Relaxed structures from a DFT study of interstitial H near the interface of amorphous Al2O3 on amorphous In3GaZn2O8

They can include metastable forms and reference structures, such as a clean host or a free molecule. Learned potentials proposed many of the starting structures, and made any amorphous part.

A periodic cell (Al104Ga20HIn60O316Zn40, charge +1), relaxed in HSE06:
541
Lattice="11 11 0 -11 11 0 0 0 26.1985" pbc="T T T"
O -3.461 9.469 0.249
O 7.537 9.459 0.246
O 0.328 10.056 0.203
O 0.333 21.056 0.199
In -2.762 3.517 0.404
In -2.746 14.519 0.392
O -5.472 7.186 0.601
O 5.533 7.171 0.609
In 2.584 3.752 0.662
In 2.585 14.755 0.653
Zn -4.074 11.229 0.804
Zn 6.921 11.218 0.798
Zn -7.402 11.346 0.77
Zn 3.595 11.334 0.765
O -1.759 5.163 1.026
Ga -5.256 5.307 1.041
O -1.755 16.168 1.022
In 3.466 7.46 1.094
O 1.312 7.705 1.135
In -1.618 9.086 1.085
O -5.002 14.194 1.149
O 5.998 14.191 1.135
Ga -5.255 16.292 1.052
In 3.464 18.467 1.094
O 1.313 18.705 1.131
In -1.621 20.081 1.085
O 3.874 5.217 1.421
In 0.101 6.004 1.42
O 3.874 16.223 1.413
In 0.108 17 1.411
Zn 0.063 2.409 1.615
Zn 0.063 13.414 1.605
O -1.809 2.252 1.71
O -7.726 9.677 1.743
O 3.273 9.669 1.744
O -1.809 13.257 1.712
Zn -9.664 9.708 1.945
Zn 1.335 9.701 1.947
O -7.688 13.036 1.922
O 3.307 13.032 1.912
O 1.056 3.967 2.275
O 1.052 14.981 2.262
O -1.533 7.484 2.409
O -5.127 11.128 2.441
O 5.863 11.127 2.432
O -1.528 18.479 2.406
O -2.131 10.491 2.589
O 8.868 10.492 2.582
O -10.119 11.789 2.574
O 0.868 11.793 2.567
Zn -2.53 5.721 2.726
Zn -2.523 16.718 2.725
O -4.473 5.672 2.754
In -5.632 13.128 2.789
In 5.367 13.126 2.772
O -4.463 16.666 2.759
O -7.072 7.271 3.145
O 3.918 7.262 3.147
Zn 4.138 5.174 3.424
Zn 4.15 16.177 3.417
Zn -2.114 2.704 3.541
Ga -0.658 11.082 3.505
Ga 10.34 11.083 3.499
Ga -8.635 12.531 3.479
Ga 2.358 12.526 3.465
Zn -2.105 13.7 3.547
O 0.581 6.491 3.607
In -6.721 9.45 3.569
O 0.263 9.433 3.635
In 4.269 9.433 3.577
O 0.59 17.501 3.613
O 0.261 20.435 3.631
O -1.553 4.489 4.022
O -3.826 12.961 3.963
O 7.17 12.955 3.951
O -1.543 15.489 4.027
Ga -0.787 7.723 4.116
Ga -0.781 18.729 4.111
O -4.856 8.939 4.215
O 6.147 8.925 4.187
In -3.721 10.696 4.165
In 7.265 10.695 4.154
O -6.252 14.511 4.2
O 4.739 14.501 4.183
In 0.661 4.428 4.315
Zn 2.325 7.092 4.297
O 3.519 11.33 4.291
O -7.432 11.36 4.291
In 0.665 15.438 4.308
Zn 2.339 18.101 4.297
O -0.951 1.472 4.614
In -4.555 6.91 4.592
In 6.446 6.903 4.586
O -0.967 12.457 4.631
O 2.681 5.262 4.841
O 2.686 16.265 4.833
O 1.79 2.573 4.886
O 1.779 13.575 4.866
O -2.448 7.133 5.007
O -2.444 18.137 5.004
O -8.04 8.71 5.222
O 2.962 8.681 5.238
Zn 1.203 9.472 5.38
Zn 1.196 20.485 5.381
O -2.173 10.153 5.616
O 8.821 10.171 5.601
In -4.657 13.895 5.631
In 6.32 13.876 5.617
O -4.142 4.992 5.684
O -4.119 15.998 5.69
O -0.144 8.085 5.891
O -0.154 19.103 5.892
Zn -6.624 11.518 6.046
O -4.591 11.511 6.031
Zn 4.327 11.494 6.045
O 6.344 11.48 5.989
In -2.033 4.979 6.053
In -2.017 15.988 6.058
In 3.149 3.865 6.206
In 3.134 14.859 6.195
O 0.113 4.848 6.285
O -5.82 6.949 6.277
O 5.207 6.952 6.288
O 0.128 15.855 6.292
Zn 1.182 1.596 6.528
In -1.881 12.029 6.5
In 9.17 12.045 6.484
Zn 1.166 12.564 6.48
O -6.443 13.394 6.629
O 4.529 13.38 6.611
O -2.879 2.941 6.751
O -2.865 13.958 6.791
In -2.114 19.408 6.83
In -2.101 8.398 6.856
O 1.208 10.64 6.865
O -9.824 10.662 6.861
Zn 0.387 6.564 7.063
In 3.9 8.244 7.132
In -7.087 8.287 7.109
Zn 0.397 17.582 7.057
Zn -5.149 5.463 7.307
Zn -5.111 16.474 7.325
O -0.386 2.027 7.497
O -0.392 12.98 7.468
O -1.65 6.401 7.641
O -6.654 10.314 7.614
O 4.323 10.281 7.615
O -1.63 17.426 7.642
O 2.132 13.8 7.724
O 2.151 2.826 7.753
O 1.804 18.781 7.842
O 1.806 7.744 7.872
O -3.816 8.754 7.981
O 7.205 8.751 8
In -4.531 10.775 8.043
In 6.447 10.757 7.996
O 4.2 4.713 8.085
O 4.175 15.694 8.093
Ga 0.94 9.452 8.209
Ga 0.946 20.478 8.213
O 8.368 11.558 8.397
O -2.615 11.575 8.469
In -6.972 13.54 8.711
In 4.005 13.527 8.697
O -0.799 9.09 8.751
In 7.784 13.761 8.845
O -0.801 20.162 8.8
O -4.175 4.821 8.925
O 5.956 12.712 8.925
In -3.198 13.802 8.891
O -4.139 15.822 8.936
O -5.023 12.724 8.979
In 0.374 13.965 9.044
In 0.373 2.999 9.108
O 4.39 8.02 9.237
O -6.632 8.053 9.216
Zn -2.341 16.614 9.249
Zn -2.356 5.588 9.252
O -1.571 3.828 9.714
Zn 2.247 7.506 9.826
O 1.828 9.649 9.828
O -9.148 9.66 9.819
O -1.487 14.878 9.761
Zn 2.329 18.548 9.78
In -4.45 8.142 9.862
In 6.561 8.161 9.89
In -7.017 10.128 9.86
In 3.959 10.094 9.852
In 4.795 5.233 10.043
O -7.713 12.084 10.011
O 3.285 12.066 10.008
In 4.873 16.183 10.046
O -4.911 10.161 10.215
O 6.067 10.191 10.187
In 9.282 11.079 10.18
O -0.114 1.301 10.341
Ga -0.868 8.069 10.325
In -1.77 11.171 10.301
Ga -0.836 19.059 10.329
O 1.787 3.762 10.399
O -2.51 7.198 10.408
O -0.115 12.343 10.379
O 1.781 14.665 10.377
O -2.485 18.204 10.426
O 0.557 17.92 10.565
O 0.503 6.928 10.658
Zn -9.467 11.434 10.665
Zn 1.522 11.428 10.666
O -6.402 14.29 10.728
O 4.609 14.253 10.726
Zn 5.96 12.608 10.923
O 7.967 12.66 10.886
O -2.998 12.812 10.949
Zn -5.017 12.761 10.982
O 3.221 17.305 11.021
O 3.185 6.317 11.056
O -5.016 6.534 11.148
O 6.002 6.512 11.137
O -1.176 9.536 11.519
O -1.14 20.506 11.529
Ga 2.997 13.749 11.571
Ga -8.041 13.793 11.564
In 1.447 16.285 11.646
In -1.819 2.982 11.872
In 1.389 5.323 11.856
In -1.658 14.118 11.905
O -7.316 9.515 12.011
O 3.704 9.527 12.016
Zn -3.164 6.412 12.149
Zn -3.158 17.411 12.157
In -6.563 7.472 12.312
In 4.469 7.483 12.28
O -8.917 12.325 12.325
O 2.101 12.308 12.329
O -0.194 4.003 12.434
O -3.103 4.546 12.609
O -0.154 15.396 12.633
O 6.21 8.56 12.708
O -5.662 12.228 12.701
O 5.306 12.233 12.695
O -3.033 15.559 12.656
O 2.867 4.112 12.849
O -4.849 8.541 12.775
Zn -5.51 10.342 12.784
Zn 5.486 10.343 12.805
O 2.817 15.124 12.818
O -1.017 1.421 13.309
Ga -1.093 8.96 13.298
O -0.955 12.532 13.293
Ga -1.118 19.943 13.3
O -2.342 7.604 13.495
O -2.344 18.574 13.534
Ga 0.804 1.442 13.595
In -8.594 9.442 13.632
Ga 0.86 12.405 13.634
O 0.597 8.361 13.737
In 2.445 9.408 13.657
O 0.582 19.231 13.675
O 0.859 5.66 14.015
O 3.407 7.502 14.002
O 3.317 18.535 14.033
Al -0.079 4.214 14.161
Ga -5.109 13.021 14.235
Ga 5.85 13.053 14.219
O -5.342 14.87 14.248
Al -3.535 4.222 14.288
O 5.607 14.9 14.261
Al -3.519 15.199 14.307
Zn 3.825 4.466 14.376
Al 0.073 15.229 14.358
Zn 3.752 15.443 14.387
O -9.731 10.912 14.544
O -3.308 13.418 14.511
O 7.654 13.428 14.465
In -3.88 8.55 14.599
In 7.08 8.509 14.597
O 1.313 10.901 14.57
O 0.903 2.873 14.742
O -4.647 10.495 14.682
O 6.334 10.458 14.687
O 9.43 9.931 14.816
O -1.587 9.953 14.812
O 0.944 13.793 14.809
O 1.244 16.459 14.825
O -1.599 4.499 15.025
Al 0.707 7.074 14.957
Al 0.708 18.093 14.995
O -1.499 15.483 15.144
In -1.859 12.098 15.215
In 9.103 12.101 15.204
O -3.778 5.693 15.369
O -3.726 16.656 15.399
O 3.053 9.355 15.719
O -7.903 9.456 15.692
Al -7.289 7.734 15.85
O 4.028 5.753 15.915
Al -2.077 5.964 15.948
O -0.84 7.254 15.852
Al 3.618 7.609 15.852
O -5.403 7.686 15.929
O 5.608 7.658 15.946
O 5.224 12.572 15.944
O 3.913 16.848 15.912
O -0.82 18.254 15.891
O -5.771 12.572 15.954
Al -2.054 16.95 16.012
O 1.895 6.87 16.21
Al -9.19 10.546 16.247
O 2.981 3.52 16.291
Al -1.257 8.968 16.299
Al 1.812 10.488 16.273
Al -4.855 11.074 16.311
Al 6.127 11.065 16.305
O 2.983 14.522 16.273
Al -1.272 19.982 16.306
Al 5.742 5.839 16.415
Al -5.319 5.852 16.39
O 1.825 18.211 16.392
Al 1.187 2.651 16.506
Al 2.22 16.175 16.542
O -2.951 8.485 16.611
O 8.056 8.474 16.622
Al 1.202 13.585 16.592
O -0.656 2.075 16.681
Al 2.348 5.187 16.701
O -0.641 13.024 16.727
O -3.174 11.403 16.797
O 7.816 11.405 16.787
O 0.27 9.702 16.937
O -8.99 12.147 16.883
O 2.07 12.099 16.885
O 0.29 20.697 16.928
O 0.615 4.322 17.036
Al -6.49 13.868 16.972
Al 4.496 13.868 16.966
O 0.578 15.266 17.095
O 5.674 15.201 17.219
H 1.453 18.661 17.178
O -5.296 15.177 17.25
Al -1.261 3.589 17.397
O -5.513 9.847 17.392
O 5.478 9.836 17.392
Al -1.249 14.575 17.391
O -2.149 5.169 17.528
Al -4.484 8.274 17.497
Al 6.514 8.268 17.494
O -2.13 16.169 17.599
O -2.984 13.892 17.831
O 7.995 13.899 17.827
O 3.834 7.737 17.863
O -7.131 7.781 17.87
O -4.428 6.42 17.955
O -4.403 17.41 17.972
Al -3.78 4.476 18.099
Al -3.765 15.455 18.136
O 2.571 10.231 18.227
O -8.419 10.27 18.218
Al 4.071 9.389 18.345
Al -3.099 12.235 18.35
Al 7.893 12.241 18.343
O 2.47 16.343 18.327
Al -6.914 9.434 18.367
O 2.514 5.308 18.452
O -6.829 13.033 18.466
O 4.181 13.035 18.466
Al 0.812 9.615 18.678
Al 2.528 12.107 18.723
Al -8.489 12.15 18.724
Al 0.834 20.653 18.681
O 1.396 2.593 18.806
O 1.41 13.562 18.762
Al 2.753 17.934 18.948
Al 2.682 6.965 18.954
Al 1.073 15.38 19.038
O 1.318 18.965 18.985
Al 1.071 4.388 19.085
O -0.841 3.504 19.184
O 1.297 7.996 19.164
O -4.213 8.556 19.25
O 6.794 8.553 19.245
O -4.556 11.624 19.163
O 6.447 11.62 19.158
O -0.824 14.49 19.194
O -0.87 9.104 19.28
O -0.826 20.113 19.289
O -0.001 5.764 19.445
O -1.691 11.891 19.369
O 9.313 11.892 19.353
O 0.013 16.762 19.431
Al -0.141 1.874 19.544
Al -0.135 12.855 19.529
O -10.223 11.236 19.555
O 0.772 11.213 19.551
Al -3.826 6.821 19.691
Al -3.818 17.824 19.698
O -3.548 4.774 19.857
Al -0.37 7.448 19.911
O -3.537 15.765 19.884
Al -1.596 16.051 19.93
Al -0.366 18.44 19.88
Al -1.607 5.058 19.951
O -2.114 6.826 20.026
Al -5.951 12.569 19.976
Al 5.055 12.564 19.974
O -2.101 17.831 20.013
O -6.496 9.389 20.148
O 4.503 9.379 20.135
Al -4.647 10.019 20.295
Al 6.348 10.014 20.285
Al -1.544 10.367 20.265
Al 9.46 10.372 20.264
O -7.681 11.905 20.412
O 3.325 11.894 20.406
O 3.404 6.797 20.55
O 3.407 17.791 20.551
O 1.803 4.337 20.905
O -5.103 6.417 20.879
O 5.902 6.419 20.88
O 1.831 15.328 20.866
O -5.12 13.863 20.973
O 5.887 13.859 20.975
O -3.055 10.233 21.064
O 7.947 10.226 21.053
O 0.418 1.922 21.277
Al -6.194 7.795 21.311
Al 4.795 7.792 21.296
O 0.438 12.916 21.257
Al -4.897 15.665 21.331
Al 6.105 15.66 21.329
O -5.459 11.397 21.385
O 5.544 11.393 21.378
O -8.954 9.829 21.521
O 2.05 9.833 21.545
Al -7.236 10.508 21.484
Al 3.767 10.496 21.48
Al -10.066 11.211 21.471
Al 0.933 11.202 21.46
O -1.2 4.655 21.627
Al 2.91 5.519 21.649
O 0.115 7.443 21.623
O -1.196 15.666 21.617
O 0.158 18.452 21.573
O -0.613 10.426 21.736
O 10.386 10.433 21.737
Al 2.911 16.509 21.651
O -4.864 8.825 21.965
O 6.132 8.822 21.954
Al 1.34 3.121 22.093
Al 1.355 14.118 22.066
O 4.327 4.597 22.217
O 4.328 15.592 22.218
Al -4.519 12.71 22.304
Al 6.486 12.699 22.309
Al 1.664 8.168 22.389
Al 1.67 19.172 22.389
Al 0.071 5.773 22.519
Al 0.076 16.776 22.502
O -7.412 8.289 22.58
O 3.591 8.283 22.582
Al 7.518 9.601 22.645
Al -3.476 9.604 22.654
O -2.86 13.314 22.689
O 8.142 13.315 22.696
O -3.853 4.873 22.835
O 1.847 6.32 22.804
O -3.85 15.869 22.836
O 1.849 17.318 22.797
Al -2.207 4.129 22.988
O -8.273 13.441 23.019
O 2.731 13.431 23.007
Al -2.206 15.119 22.968
O 0.595 4.064 23.334
O -7.053 10.934 23.288
O 3.95 10.93 23.285
O 0.608 15.062 23.308
Al -0.585 10.008 23.428
O -9.999 11.422 23.422
O 0.989 11.425 23.425
Al -0.591 21.007 23.427
O -2.06 8.917 23.464
O 6.991 11.098 23.549
Al -6.885 14.417 23.523
Al 4.116 14.405 23.518
O -2.064 19.916 23.458
O -4.002 11.106 23.557
O -5.447 13.395 23.69
O 5.556 13.392 23.69
O -1.215 16.92 23.739
O -1.237 5.9 23.753
O 0.699 19.808 23.848
O 0.704 8.812 23.857
Al -8.377 11.881 23.881
Al 2.618 11.87 23.872
O 4.966 6.446 24.089
O -6.033 6.461 24.071
Al -4.491 5.78 24.237
Al -6.898 7.925 24.212
Al 4.099 7.911 24.211
Al -4.49 16.769 24.241
Al -5.618 10.824 24.337
Al 5.38 10.808 24.333
Al -2.477 12.523 24.253
Al 8.537 12.538 24.262
Al -1.799 7.396 24.409
Al -1.798 18.398 24.407
O -1.682 3.368 24.606
O -1.196 11.329 24.556
O 9.81 11.332 24.554
O -1.675 14.376 24.59
O -3.493 7.137 24.83
O -5.656 9.12 24.806
O 5.343 9.105 24.806
O -3.489 18.123 24.834
Al 0.066 14.826 24.948
Al 0.055 3.827 24.972
O 2.776 8.047 25.347
O -7.011 14.391 25.306
O 3.99 14.385 25.301
O 2.775 19.057 25.343
Al 0.509 0.59 25.355
Al 0.506 11.59 25.352
O 2.324 11.608 25.546
O -4.425 4.644 25.591
Al 0.975 8.404 25.619
O -8.675 11.614 25.552
O -3.557 12.799 25.644
O 7.44 12.791 25.644
Al -5.33 13.591 25.596
Al 5.664 13.572 25.59
O -4.428 15.622 25.588
Al 0.973 19.406 25.616
O -0.785 7.777 25.79
Al -4.497 8.228 25.812
Al 6.501 8.214 25.814
O -5.829 11.768 25.829
O 5.168 11.755 25.824
O 0.424 13.309 25.843
O -0.786 18.784 25.788
O 0.423 2.306 25.851
O 1.006 4.916 25.981
O 1.011 15.917 25.963
